Relaxed point defects in ZnGeSb2 (I-42d)

Each is one defect in a periodic cell, named by the atoms that it adds and removes. Nearby atoms may have rearranged, and its site needn't be the most stable one. Unless it was free, the lattice is the bulk crystal's, which may come from another functional.

Al in place of one Zn atom (AlGe12Sb24Zn11, atomic moments summing to 0.5 μB), relaxed in HSE06:
48
Lattice="3.0594 -9.1782 -6.081 3.0594 9.1782 -6.081 9.1782 -3.0594 6.081" pbc="T T T"
Zn 6.163 -3.077 -9.15
Zn 6.045 3.09 -9.147
Sb 4.595 -4.565 -7.613
Sb 7.642 -1.535 -7.603
Sb 4.595 1.524 -7.603
Ge 6.122 -6.113 -6.12
Zn 9.167 -3.077 -6.092
Ge 6.102 -0.024 -6.082
Ge 12.211 -0.029 -6.091
Zn 3.081 3.083 -6.108
Sb 7.638 -4.599 -4.558
Sb 13.766 -4.605 -4.57
Sb 10.67 -1.543 -4.557
Sb 7.642 1.521 -4.584
Sb 4.625 4.583 -4.572
Sb 4.611 -7.616 -4.528
Sb 4.555 -1.53 -4.531
Ge 12.232 -3.047 -3.055
Zn 9.145 -0.008 -3.063
Ge 6.115 3.033 -3.052
Ge 6.153 -9.204 -3.038
Zn 9.182 -6.121 -3.047
Ge 6.092 -3.086 -3.046
Zn 3.008 0.02 -3.034
Zn 9.241 6.066 -2.982
Sb 10.714 1.501 -1.573
Sb 10.766 -10.7 -1.536
Sb 7.655 -7.648 -1.52
Sb 4.536 -4.603 -1.543
Sb 10.711 -4.599 -1.53
Sb 1.528 -1.592 -1.541
Sb 7.616 -1.528 -1.54
Sb 4.579 1.499 -1.517
Sb 7.643 4.566 -1.516
Zn 6.07 -6.131 -0.062
Zn 12.23 -6.123 0.007
Ge 9.157 -3.058 -0.042
Al 0.062 0.004 -0.023
Zn 6.125 0.002 0.011
Ge 9.198 3.025 -0.047
Ge 3.147 -3.007 0.065
Sb 7.562 -4.579 1.422
Sb 10.642 -7.632 1.487
Sb 10.715 -1.529 1.47
Sb 7.664 1.537 1.522
Sb 4.728 -1.508 1.635
Ge 9.094 -6.083 2.958
Ge 9.228 0.004 3.004

Al in place of one Zn atom (AlGe12Sb24Zn11, charge -1), relaxed in HSE06:
48
Lattice="3.0594 -9.1782 -6.081 3.0594 9.1782 -6.081 9.1782 -3.0594 6.081" pbc="T T T"
Zn 6.156 -3.057 -9.175
Zn 6.178 2.997 -9.063
Sb 4.549 -4.546 -7.676
Sb 7.688 -1.547 -7.655
Sb 4.571 1.524 -7.597
Ge 6.051 -6.095 -6.14
Zn 9.163 -3.045 -6.058
Ge 6.143 -0.02 -6.13
Ge 6.115 6.052 -6.113
Sb 4.522 -7.673 -4.642
Sb 7.606 -4.615 -4.555
Sb 13.758 -4.616 -4.605
Sb 4.585 -1.498 -4.588
Sb 10.768 -1.508 -4.586
Sb 7.652 1.519 -4.587
Sb 4.567 4.549 -4.573
Ge 6.138 -9.133 -3.081
Ge 12.237 -3.076 -3.062
Ge 6.107 -3.046 -3.07
Zn 3.056 0.042 -3.08
Zn 9.189 -0.032 -3.078
Ge 6.102 3.018 -3.045
Zn 9.091 6.087 -2.997
Zn 9.04 -6.13 -2.931
Sb 1.566 -1.608 -1.622
Sb 10.675 1.541 -1.56
Sb 10.64 -10.709 -1.545
Sb 4.658 -4.618 -1.539
Sb 10.651 -4.587 -1.524
Sb 7.624 -1.499 -1.533
Sb 4.564 1.51 -1.491
Sb 7.597 4.558 -1.479
Sb 7.662 -7.707 -1.393
Zn 12.255 -6.069 -0.068
Zn 6.156 -6.092 0.03
Ge 9.105 -3.066 -0.013
Zn 6.085 -0.033 0.046
Zn 12.183 0.006 -0.039
Ge 9.113 2.975 0.009
Ge 9.339 -9.086 0.112
Sb 4.53 -1.585 1.527
Sb 10.661 -1.533 1.485
Sb 10.98 -7.59 1.612
Sb 7.602 -4.549 1.565
Sb 7.528 1.536 1.625
Ge 9.184 -6.181 2.942
Ge 9.145 -0.018 3.019
Al 9.158 -3.121 5.952

P in place of one Ge atom (Ge11PSb24Zn12, charge +1), relaxed in HSE06:
48
Lattice="3.0594 -9.1782 -6.081 3.0594 9.1782 -6.081 9.1782 -3.0594 6.081" pbc="T T T"
Zn 6.08 -3.05 -9.113
Sb 4.578 -4.594 -7.596
Sb 7.624 -1.509 -7.572
Sb 4.626 1.505 -7.564
Ge 6.122 -6.117 -6.096
Zn 3.067 -3.065 -6.081
Zn 9.186 -3.059 -6.051
P 6.119 -0.01 -6.093
Zn 3.048 3.054 -6.053
Sb 4.589 -7.641 -4.569
Sb 7.651 -4.599 -4.558
Sb 13.783 -4.596 -4.588
Sb 4.606 -1.487 -4.577
Sb 7.619 1.496 -4.594
Sb 10.741 -1.53 -4.539
Sb 4.575 4.615 -4.546
Ge 6.147 -3.044 -3.054
Zn 9.163 -0.039 -3.052
Ge 6.091 3.048 -3.052
Ge 6.117 -9.151 -3.04
Zn 3.1 -6.129 -3.034
Zn 9.182 -6.121 -3.046
Ge 12.263 -3.102 -3.036
Zn 3.055 0.04 -3.047
Sb 10.711 -10.721 -1.522
Sb 7.659 -7.643 -1.509
Sb 4.597 -4.572 -1.531
Sb 10.706 -4.611 -1.512
Sb 1.536 -1.533 -1.541
Sb 7.637 -1.52 -1.493
Sb 4.591 1.513 -1.506
Sb 10.701 1.508 -1.542
Sb 7.639 4.588 -1.535
Ge 9.197 -9.182 -0.009
Zn 6.117 -6.118 -0.027
Ge 3.055 -3.06 -0.016
Ge 9.166 -3.079 -0.01
Zn 0.019 0.006 -0.02
Zn 6.11 0 0.028
Ge 9.174 3.047 -0.019
Sb 10.723 -7.666 1.548
Sb 7.628 -4.597 1.531
Sb 4.567 -1.539 1.539
Sb 10.683 -1.538 1.519
Sb 7.645 1.536 1.526
Ge 9.176 -6.129 3.028
Zn 6.116 -3.055 3.038
Ge 9.168 -0.002 3.034

P in place of one Ge atom (Ge11PSb24Zn12, atomic moments summing to 0.5 μB), relaxed in HSE06:
48
Lattice="3.0594 -9.1782 -6.081 3.0594 9.1782 -6.081 9.1782 -3.0594 6.081" pbc="T T T"
Zn 6.121 0 -12.155
Zn 6.11 -3.058 -9.125
Zn 6.117 3.059 -9.121
Sb 4.586 -4.588 -7.596
Sb 7.657 -1.545 -7.597
Sb 4.579 1.541 -7.6
Ge 6.118 -6.127 -6.093
Zn 9.172 -3.062 -6.07
Zn 3.072 -3.048 -6.08
P 6.12 -0.009 -6.1
Zn 9.169 3.042 -6.077
Zn 3.064 3.056 -6.067
Sb 7.645 -4.598 -4.56
Sb 13.762 -4.586 -4.555
Sb 4.61 -1.518 -4.552
Sb 10.689 -1.516 -4.568
Sb 7.635 1.5 -4.56
Sb 4.593 4.598 -4.56
Sb 4.586 -7.648 -4.549
Ge 12.229 -3.047 -3.051
Ge 6.119 3.053 -3.051
Ge 6.125 -9.189 -3.047
Zn 9.178 -6.117 -3.043
Ge 6.121 -3.069 -3.042
Zn 3.059 0.008 -3.046
Zn 9.175 -0.012 -3.028
Sb 10.713 -10.718 -1.518
Sb 7.644 -7.645 -1.52
Sb 4.589 -4.604 -1.513
Sb 10.713 -4.596 -1.522
Sb 1.527 -1.522 -1.52
Sb 7.643 -1.534 -1.51
Sb 4.593 1.52 -1.52
Sb 10.715 1.515 -1.517
Sb 7.648 4.594 -1.518
Ge 9.177 -9.181 -0.015
Ge 3.063 -3.06 -0.016
Ge 9.173 -3.074 -0.009
Zn 6.124 0.005 0.001
Ge 9.179 3.056 -0.015
Sb 10.714 -7.652 1.519
Sb 7.641 -4.597 1.531
Sb 4.598 -1.535 1.517
Sb 10.698 -1.537 1.522
Sb 7.646 1.537 1.526
Ge 9.184 -6.128 3.036
Zn 6.121 -3.059 3.038
Ge 9.178 -0.002 3.036

P in place of one Ge atom (Ge11PSb24Zn12, charge -1), relaxed in HSE06:
48
Lattice="3.0594 -9.1782 -6.081 3.0594 9.1782 -6.081 9.1782 -3.0594 6.081" pbc="T T T"
Zn 6.191 2.895 -9.078
Zn 6.264 -2.965 -9.007
Sb 4.622 -4.519 -7.58
Sb 7.734 -1.233 -7.649
Sb 4.582 1.495 -7.471
Zn 9.076 -2.977 -6.218
Ge 6.121 -6.083 -6.071
Zn 9.135 2.945 -6.136
Zn 3.065 -3.064 -5.999
Zn 15.234 -3.017 -5.96
P 5.874 -0.153 -5.955
Sb 7.486 1.406 -4.661
Sb 7.625 -4.497 -4.579
Sb 10.712 -1.571 -4.619
Sb 4.722 -7.715 -4.543
Sb 13.763 -4.604 -4.472
Sb 4.569 4.616 -4.536
Sb 4.326 -1.471 -4.305
Ge 6.364 -9.321 -3.214
Zn 9.165 -0.035 -3.17
Ge 6.082 3.011 -3.087
Zn 9.156 -6.036 -3.049
Ge 12.222 -3.057 -2.985
Ge 6.053 -3.019 -3.036
Ge 12.27 2.97 -3.033
Zn 9.216 6.056 -3.046
Zn 2.828 0.038 -2.799
Sb 7.676 -7.671 -1.598
Sb 7.711 -1.55 -1.58
Sb 10.647 1.48 -1.554
Sb 10.727 -10.717 -1.522
Sb 4.589 -4.633 -1.536
Sb 10.702 -4.604 -1.464
Sb 4.557 1.539 -1.497
Sb 7.587 4.588 -1.541
Sb 1.393 -1.591 -1.365
Zn 6.237 0.043 -0.129
Ge 9.185 -9.187 -0.035
Ge 3.092 -3.097 -0.01
Ge 9.142 -3.091 0.029
Zn 12.197 0.01 0.032
Ge 9.176 3.091 -0.022
Sb 4.829 -1.614 1.33
Sb 7.637 -4.705 1.533
Sb 7.624 1.586 1.52
Sb 10.759 -7.765 1.561
Sb 10.662 -1.526 1.571
Ge 9.168 0.063 3.058

Te in place of one Sb atom (Ge12Sb23TeZn12, charge -1), relaxed in r2SCAN:
48
Lattice="3.0594 -9.1782 -6.081 3.0594 9.1782 -6.081 9.1782 -3.0594 6.081" pbc="T T T"
Zn 5.976 -3.014 -9.167
Zn 6.154 2.941 -9.159
Ge 9.129 -0.099 -9.082
Sb 4.425 -4.488 -7.621
Sb 7.618 -1.67 -7.56
Sb 4.617 1.522 -7.576
Ge 6.973 -5.063 -7.09
Zn 3.108 -9.1 -6.068
Ge 6.143 -0.046 -6.079
Ge 12.235 -0.031 -6.078
Ge 6.096 6.041 -6.068
Zn 9.188 -3.138 -5.95
Zn 3.095 3.038 -6.041
Te 4.763 -7.621 -4.625
Sb 13.771 -4.507 -4.624
Sb 7.753 1.494 -4.622
Sb 7.59 -4.645 -4.491
Sb 4.545 -1.511 -4.531
Sb 10.683 -1.537 -4.525
Sb 4.561 4.55 -4.469
Ge 6.167 2.922 -3.072
Zn 9.19 -6.104 -3.03
Ge 12.232 -3.062 -3.023
Ge 6.11 -3.042 -3.044
Zn 3.055 0.023 -3.02
Zn 9.178 -0.01 -3.02
Ge 12.249 3.034 -3.017
Zn 9.164 6.08 -3.017
Sb 7.672 -7.672 -1.558
Sb 10.715 -10.735 -1.534
Sb 4.592 -4.639 -1.545
Sb 10.671 -4.595 -1.481
Sb 1.548 -1.524 -1.489
Sb 7.592 -1.468 -1.493
Sb 4.529 1.547 -1.483
Sb 10.719 1.48 -1.488
Sb 7.621 4.567 -1.517
Zn 6.168 -6.135 -0.064
Ge 9.131 -3.03 0.002
Zn 6.038 0.029 0.009
Ge 9.184 3.067 -0.025
Zn 12.174 -6.067 0.064
Sb 10.742 -7.691 1.542
Sb 7.62 -4.616 1.528
Sb 4.594 -1.565 1.528
Sb 10.702 -1.525 1.538
Sb 7.582 1.565 1.482
Ge 9.126 0.042 3.002

Te in place of one Sb atom (Ge12Sb23TeZn12, charge -3), loosely relaxed in r2SCAN:
48
Lattice="3.0594 -9.1782 -6.081 3.0594 9.1782 -6.081 9.1782 -3.0594 6.081" pbc="T T T"
Zn 6.198 -3.11 -9.026
Zn 5.797 3.233 -8.615
Sb 7.759 -1.396 -7.764
Sb 4.682 -4.651 -7.508
Sb 4.426 1.483 -7.326
Zn 9.129 -3.007 -6.168
Zn 3.129 -3.109 -6.068
Ge 6.214 -0.044 -6.09
Ge 5.947 -6.467 -5.893
Sb 7.63 -4.632 -4.698
Sb 7.869 1.51 -4.679
Sb 10.734 -1.573 -4.566
Te 3.546 -7.415 -4.538
Sb 13.795 -4.708 -4.536
Sb 4.61 -1.525 -4.544
Sb 4.674 4.598 -4.535
Ge 5.946 -8.749 -3.397
Ge 6.273 2.973 -3.154
Zn 9.164 -6.068 -3.115
Ge 6.172 -3.109 -3.1
Zn 9.257 -0.021 -3.056
Ge 12.281 -3.098 -3.02
Zn 3.201 0.063 -2.995
Sb 10.605 -10.731 -1.582
Sb 7.74 -7.697 -1.622
Sb 7.688 -1.527 -1.551
Sb 7.651 4.605 -1.554
Sb 10.725 -4.679 -1.515
Sb 4.675 -4.609 -1.455
Sb 1.6 -1.46 -1.513
Sb 4.699 1.628 -1.525
Sb 10.731 1.554 -1.524
Zn 6.356 -6.128 -0.094
Zn 6.097 -0.059 -0.077
Zn 12.026 5.983 -0.141
Ge 9.227 -9.138 0.048
Ge 3.141 -3.017 0.014
Ge 9.238 -3.044 -0.01
Ge 9.133 3.024 -0.003
Zn 12.146 0.112 0.164
Sb 7.621 -4.503 1.537
Sb 7.583 1.479 1.498
Sb 10.788 -7.626 1.643
Sb 10.719 -1.505 1.624
Sb 4.565 -1.421 1.574
Ge 9.184 -6.025 3.014
Zn 6.028 -3.021 2.976
Ge 9.154 0.036 3.106

Te in place of one Sb atom (Ge12Sb23TeZn12, charge -2, atomic moments summing to 0.5 μB), loosely relaxed in r2SCAN:
48
Lattice="3.0594 -9.1782 -6.081 3.0594 9.1782 -6.081 9.1782 -3.0594 6.081" pbc="T T T"
Zn 5.979 -3.01 -9.18
Zn 6.146 2.963 -9.175
Ge 9.004 -0.051 -9.142
Sb 4.44 -4.474 -7.631
Sb 4.639 1.525 -7.568
Sb 7.609 -1.744 -7.516
Ge 6.997 -5.027 -7.079
Zn 3.077 -9.069 -6.095
Ge 6.154 -0.075 -6.079
Ge 12.251 -0.026 -6.083
Ge 6.132 6.033 -6.075
Zn 3.105 3.035 -6.038
Zn 9.189 -3.173 -5.892
Te 4.647 -7.459 -4.782
Sb 13.78 -4.493 -4.63
Sb 7.755 1.496 -4.63
Sb 7.586 -4.696 -4.457
Sb 4.552 -1.509 -4.514
Sb 10.7 -1.532 -4.521
Sb 4.577 4.554 -4.478
Ge 6.171 2.918 -3.067
Zn 9.118 6.088 -3.057
Zn 9.212 -6.124 -2.984
Ge 12.247 -3.055 -3.012
Ge 6.124 -3.05 -3.035
Zn 3.053 0.01 -2.995
Zn 9.181 -0.005 -3.025
Ge 12.241 3.05 -3.015
Sb 10.677 -10.752 -1.577
Sb 7.678 -7.732 -1.588
Sb 4.615 -4.67 -1.547
Sb 10.697 -4.594 -1.463
Sb 1.542 -1.53 -1.458
Sb 7.611 -1.465 -1.488
Sb 10.725 1.48 -1.483
Sb 4.529 1.551 -1.468
Sb 7.62 4.569 -1.509
Zn 6.22 -6.169 -0.085
Ge 9.141 -3.034 0.012
Zn 6.041 0.014 0.016
Ge 9.191 3.069 -0.021
Zn 12.192 -6.078 0.083
Sb 7.61 -4.615 1.531
Sb 4.565 -1.546 1.532
Sb 7.592 1.561 1.486
Sb 10.731 -7.676 1.565
Sb 10.71 -1.525 1.55
Ge 9.127 0.034 3.013

Te in place of one Sb atom (Ge12Sb23TeZn12, charge +1), relaxed in HSE06:
48
Lattice="3.0594 -9.1782 -6.081 3.0594 9.1782 -6.081 9.1782 -3.0594 6.081" pbc="T T T"
Zn 6.131 -3.066 -9.146
Ge 9.246 -0.07 -9.07
Zn 6.074 3.103 -9.097
Sb 4.558 -4.564 -7.623
Sb 7.631 -1.549 -7.596
Sb 4.585 1.527 -7.61
Ge 6.184 -6.04 -6.176
Zn 9.199 -3.056 -6.085
Ge 6.121 0.009 -6.095
Zn 3.071 3.073 -6.095
Te 4.676 -7.629 -4.564
Sb 13.767 -4.594 -4.552
Sb 4.586 -1.51 -4.566
Sb 10.708 -1.513 -4.561
Sb 7.651 1.535 -4.567
Sb 4.596 4.597 -4.57
Sb 7.655 -4.572 -4.545
Zn 9.197 -6.112 -3.057
Ge 12.233 -3.057 -3.058
Ge 6.123 -3.029 -3.054
Zn 3.046 0.015 -3.071
Zn 9.182 0.015 -3.054
Ge 6.132 3.075 -3.058
Sb 4.603 1.511 -1.554
Sb 10.724 -10.693 -1.534
Sb 7.662 -7.612 -1.512
Sb 4.62 -4.588 -1.533
Sb 10.707 -4.585 -1.529
Sb 1.545 -1.514 -1.526
Sb 7.65 -1.502 -1.525
Sb 10.725 1.528 -1.538
Sb 7.653 4.609 -1.528
Ge 9.182 -9.179 -0.021
Zn 6.123 -6.106 0.011
Zn 12.237 -6.088 -0.008
Ge 3.065 -3.068 -0.031
Ge 9.176 -3.05 -0.03
Zn 6.135 0.029 -0.009
Ge 9.195 3.067 -0.038
Zn 12.205 6.097 -0.03
Sb 10.711 -7.634 1.493
Sb 7.658 -4.571 1.516
Sb 4.614 -1.538 1.485
Sb 10.712 -1.525 1.492
Sb 7.658 1.557 1.505
Ge 9.19 -6.107 3.029
Zn 6.135 -3.052 3.034
Ge 9.186 0.003 2.999

Te in place of one Sb atom (Ge12Sb23TeZn12, atomic moments summing to 0.5 μB), relaxed in HSE06:
48
Lattice="3.0594 -9.1782 -6.081 3.0594 9.1782 -6.081 9.1782 -3.0594 6.081" pbc="T T T"
Zn 6.14 -2.992 -9.193
Ge 9.142 -0.149 -9.022
Sb 4.515 -4.445 -7.742
Sb 4.617 1.532 -7.607
Sb 7.622 -1.666 -7.473
Ge 6.081 -5.937 -6.251
Ge 6.13 -0.011 -6.078
Zn 3.089 3.071 -6.089
Zn 9.221 -3.118 -5.99
Te 4.72 -7.578 -4.63
Sb 13.78 -4.521 -4.59
Sb 4.574 -1.503 -4.554
Sb 7.655 1.546 -4.565
Sb 4.606 4.614 -4.57
Sb 7.632 -4.623 -4.538
Sb 10.72 -1.504 -4.538
Zn 3.056 -6.109 -3.068
Ge 6.129 -3.037 -3.065
Zn 3.044 0.021 -3.051
Ge 6.131 3.079 -3.052
Zn 9.149 -6.165 -3.022
Ge 12.24 -3.046 -3.042
Zn 9.176 0.028 -3.04
Sb 10.718 -10.681 -1.562
Sb 4.625 -4.599 -1.55
Sb 7.63 -7.699 -1.507
Sb 10.679 -4.575 -1.539
Sb 1.549 -1.511 -1.504
Sb 7.621 -1.481 -1.522
Sb 10.738 1.536 -1.53
Sb 4.559 1.575 -1.544
Sb 7.662 4.616 -1.522
Zn 12.234 -12.173 -0.039
Ge 9.195 -9.181 -0.009
Zn 6.141 -6.115 -0.01
Zn 12.222 -6.069 -0.019
Ge 3.095 -3.066 -0.027
Ge 9.162 -3.029 -0.034
Zn 6.075 0.049 -0.006
Ge 9.209 3.086 -0.032
Sb 10.736 -7.642 1.5
Sb 7.669 -4.581 1.514
Sb 4.609 -1.542 1.522
Sb 10.708 -1.517 1.495
Sb 7.641 1.574 1.485
Ge 9.214 -6.108 3.026
Zn 6.14 -3.059 3.019
Ge 9.167 0.031 2.974

Te in place of one Sb atom (Ge12Sb23TeZn12, charge -1), relaxed in HSE06:
48
Lattice="3.0594 -9.1782 -6.081 3.0594 9.1782 -6.081 9.1782 -3.0594 6.081" pbc="T T T"
Zn 5.977 -3.013 -9.168
Zn 6.154 2.939 -9.151
Ge 9.119 -0.101 -9.077
Sb 4.438 -4.516 -7.629
Sb 7.621 -1.66 -7.556
Sb 4.603 1.51 -7.568
Ge 6.975 -5.073 -7.075
Zn 3.097 -9.112 -6.056
Ge 6.142 -0.045 -6.086
Ge 12.237 -0.024 -6.082
Ge 6.096 6.047 -6.073
Zn 3.082 3.05 -6.04
Zn 9.19 -3.137 -5.95
Te 4.788 -7.627 -4.612
Sb 13.735 -4.519 -4.629
Sb 7.723 1.493 -4.621
Sb 7.577 -4.645 -4.487
Sb 4.574 -1.512 -4.535
Sb 10.713 -1.53 -4.526
Sb 4.584 4.562 -4.474
Ge 6.162 2.93 -3.075
Zn 9.191 -6.104 -3.029
Ge 12.235 -3.062 -3.022
Ge 6.118 -3.043 -3.042
Zn 3.055 0.021 -3.025
Zn 9.179 -0.009 -3.024
Ge 12.253 3.039 -3.024
Zn 9.157 6.087 -3.019
Sb 7.661 -7.69 -1.558
Sb 10.715 -10.716 -1.527
Sb 4.594 -4.614 -1.544
Sb 10.683 -4.576 -1.481
Sb 1.541 -1.538 -1.487
Sb 7.598 -1.493 -1.49
Sb 10.719 1.508 -1.498
Sb 4.539 1.562 -1.496
Sb 7.611 4.55 -1.521
Zn 6.159 -6.134 -0.052
Ge 9.138 -3.036 -0.001
Zn 6.047 0.03 0.006
Ge 9.17 3.059 -0.029
Zn 12.194 -6.076 0.052
Sb 10.727 -7.69 1.539
Sb 7.643 -4.608 1.531
Sb 4.565 -1.561 1.524
Sb 10.675 -1.525 1.537
Sb 7.603 1.559 1.489
Ge 9.126 0.035 3.008

Te in place of one Sb atom (Ge12Sb23TeZn12, charge -3), relaxed in HSE06:
48
Lattice="3.0594 -9.1782 -6.081 3.0594 9.1782 -6.081 9.1782 -3.0594 6.081" pbc="T T T"
Zn 6.188 -3.108 -9.021
Zn 5.802 3.221 -8.631
Sb 7.771 -1.396 -7.757
Sb 4.672 -4.675 -7.506
Sb 4.429 1.463 -7.33
Zn 3.129 -3.108 -6.068
Zn 9.134 -3.006 -6.146
Ge 6.217 -0.058 -6.1
Ge 5.95 -6.467 -5.904
Sb 7.609 -4.639 -4.694
Sb 7.848 1.505 -4.692
Te 3.56 -7.408 -4.557
Sb 10.772 -1.554 -4.564
Sb 13.769 -4.706 -4.542
Sb 4.634 -1.525 -4.543
Sb 4.699 4.614 -4.533
Ge 5.937 -8.757 -3.373
Ge 6.275 2.968 -3.161
Zn 9.145 -6.07 -3.09
Ge 6.184 -3.111 -3.104
Zn 9.252 -0.027 -3.056
Ge 12.286 -3.096 -3.021
Zn 3.203 0.058 -2.986
Sb 10.613 -10.69 -1.592
Sb 7.739 -7.741 -1.609
Sb 7.64 4.587 -1.552
Sb 10.734 -4.651 -1.513
Sb 4.679 -4.583 -1.467
Sb 1.58 -1.481 -1.514
Sb 7.673 -1.544 -1.539
Sb 4.712 1.648 -1.529
Sb 10.737 1.576 -1.53
Zn 6.356 -6.134 -0.105
Zn 6.096 -0.047 -0.056
Zn 12.008 5.998 -0.142
Ge 3.142 -3.012 0.002
Ge 9.232 -3.049 -0.015
Ge 9.128 3.017 -0.006
Ge 9.246 -9.131 0.05
Zn 12.153 0.112 0.162
Sb 7.635 -4.5 1.536
Sb 7.596 1.496 1.518
Sb 10.705 -1.522 1.613
Sb 4.534 -1.426 1.576
Sb 10.772 -7.626 1.651
Ge 9.186 -6.028 3.007
Zn 6.022 -3.013 2.982
Ge 9.169 0.036 3.091

Te in place of one Sb atom (Ge12Sb23TeZn12, charge -2, atomic moments summing to 0.5 μB), loosely relaxed in HSE06:
48
Lattice="3.0594 -9.1782 -6.081 3.0594 9.1782 -6.081 9.1782 -3.0594 6.081" pbc="T T T"
Zn 5.981 -3.006 -9.177
Zn 6.156 2.953 -9.166
Ge 9.003 -0.035 -9.148
Sb 4.448 -4.503 -7.637
Sb 4.622 1.517 -7.555
Sb 7.63 -1.723 -7.525
Ge 6.995 -5.035 -7.064
Zn 3.063 -9.071 -6.089
Ge 6.149 -0.087 -6.092
Ge 6.131 6.04 -6.088
Zn 3.032 -3.027 -6.005
Zn 3.096 3.045 -6.024
Zn 9.185 -3.171 -5.887
Te 4.666 -7.459 -4.788
Sb 13.741 -4.514 -4.644
Sb 7.724 1.485 -4.638
Sb 7.569 -4.706 -4.454
Sb 4.574 -1.505 -4.507
Sb 10.735 -1.523 -4.523
Sb 4.608 4.571 -4.477
Ge 6.169 2.918 -3.068
Zn 9.104 6.097 -3.058
Zn 9.204 -6.128 -2.97
Ge 6.133 -3.054 -3.037
Ge 12.254 -3.058 -3.012
Zn 3.054 0.014 -2.984
Zn 9.185 -0.004 -3.03
Ge 12.253 3.05 -3.03
Sb 10.676 -10.729 -1.577
Sb 7.667 -7.75 -1.572
Sb 4.623 -4.644 -1.549
Sb 10.711 -4.576 -1.464
Sb 1.525 -1.544 -1.458
Sb 7.607 -1.485 -1.489
Sb 10.739 1.505 -1.496
Sb 4.541 1.572 -1.469
Sb 7.603 4.555 -1.509
Zn 6.213 -6.164 -0.074
Ge 9.2 -9.193 -0.005
Ge 9.141 -3.039 -0.001
Zn 6.047 0.016 0.02
Ge 9.174 3.049 -0.033
Sb 7.633 -4.599 1.538
Sb 4.532 -1.546 1.524
Sb 7.608 1.562 1.503
Sb 10.731 -7.687 1.569
Sb 10.679 -1.54 1.552
Ge 9.131 0.029 3.016

Bi in place of one Zn atom (BiGe12Sb24Zn11, charge +3), loosely relaxed in r2SCAN:
48
Lattice="3.0594 -9.1782 -6.081 3.0594 9.1782 -6.081 9.1782 -3.0594 6.081" pbc="T T T"
Bi 6.127 -0.022 -12.123
Zn 6.198 -3.111 -9.067
Ge 9.223 -0.05 -9.067
Zn 6.027 3.127 -9.057
Sb 4.574 -4.556 -7.573
Sb 7.634 -1.551 -7.563
Sb 4.587 1.547 -7.576
Ge 6.195 -6.076 -6.153
Zn 9.17 -3.06 -6.074
Ge 6.115 0.008 -6.071
Zn 9.169 3.037 -6.087
Ge 12.191 0.018 -6.036
Ge 6.163 6.064 -6.047
Sb 4.555 -1.535 -4.566
Sb 7.681 1.526 -4.563
Sb 4.554 4.567 -4.565
Sb 7.674 -4.576 -4.536
Sb 10.641 -1.53 -4.549
Sb 4.729 -7.454 -4.384
Sb 13.603 -4.788 -4.383
Ge 6.118 -3.037 -3.051
Zn 3.114 0.105 -3.119
Ge 12.174 3.012 -3.102
Ge 6.133 3.059 -3.072
Zn 9.131 6.021 -3.106
Zn 9.18 -6.101 -3.041
Ge 12.186 -3.01 -3.006
Zn 9.154 0.004 -3.043
Sb 10.56 -10.615 -1.679
Sb 1.703 -1.64 -1.701
Sb 7.669 -7.611 -1.514
Sb 4.617 -4.61 -1.524
Sb 10.691 -4.619 -1.509
Sb 7.642 -1.497 -1.521
Sb 4.63 1.496 -1.533
Sb 10.704 1.471 -1.529
Sb 7.609 4.624 -1.52
Ge 9.121 3.011 -0.089
Zn 12.228 -6.094 -0.002
Ge 9.167 -3.052 -0.03
Zn 6.131 -0.004 -0.009
Zn 12.238 0.005 -0.01
Sb 10.736 -7.64 1.497
Sb 7.619 -4.596 1.474
Sb 4.627 -1.517 1.516
Sb 10.72 -1.521 1.481
Sb 7.592 1.54 1.527
Ge 9.229 0.044 2.98

Bi in place of one Zn atom (BiGe12Sb24Zn11, charge +1), loosely relaxed in r2SCAN:
48
Lattice="3.0594 -9.1782 -6.081 3.0594 9.1782 -6.081 9.1782 -3.0594 6.081" pbc="T T T"
Zn 6.075 3.089 -9.084
Zn 6.222 -3.117 -9.036
Sb 4.6 -4.549 -7.562
Sb 7.687 -1.532 -7.586
Sb 4.583 1.558 -7.58
Ge 6.155 -6.1 -6.085
Zn 9.169 -3.045 -6.055
Ge 6.138 0.008 -6.099
Zn 9.163 3.036 -6.064
Ge 6.148 6.049 -6.084
Sb 4.578 -1.512 -4.583
Sb 10.668 -1.504 -4.564
Sb 4.554 4.567 -4.559
Sb 7.678 -4.561 -4.536
Sb 7.671 1.525 -4.543
Sb 4.692 -7.548 -4.417
Sb 13.571 -4.818 -4.282
Zn 3.155 0.119 -3.141
Zn 9.116 6.059 -3.104
Ge 6.197 -9.216 -3.023
Zn 9.176 -6.1 -3.035
Ge 6.101 -3.05 -3.039
Ge 12.169 -3.013 -2.99
Zn 9.179 0.01 -3.032
Ge 6.13 3.068 -3.045
Sb 1.813 -1.695 -1.764
Sb 10.501 -10.513 -1.746
Sb 7.634 -7.583 -1.509
Sb 4.619 -4.653 -1.509
Sb 10.671 -4.592 -1.491
Sb 7.645 -1.503 -1.527
Sb 4.617 1.517 -1.506
Sb 10.709 1.505 -1.506
Sb 7.621 4.646 -1.508
Bi 12.181 6.032 -0.061
Ge 9.141 -9.128 -0.008
Zn 12.235 -6.081 -0.011
Ge 9.126 -3.07 0.009
Zn 6.119 -0.027 -0.022
Zn 12.225 -0.008 0.007
Ge 9.115 3.04 -0.031
Sb 10.756 -7.668 1.473
Sb 7.611 -4.621 1.538
Sb 4.621 -1.555 1.468
Sb 10.69 -1.517 1.507
Sb 7.564 1.535 1.496
Ge 9.187 -6.181 2.989
Ge 9.201 0.094 2.978
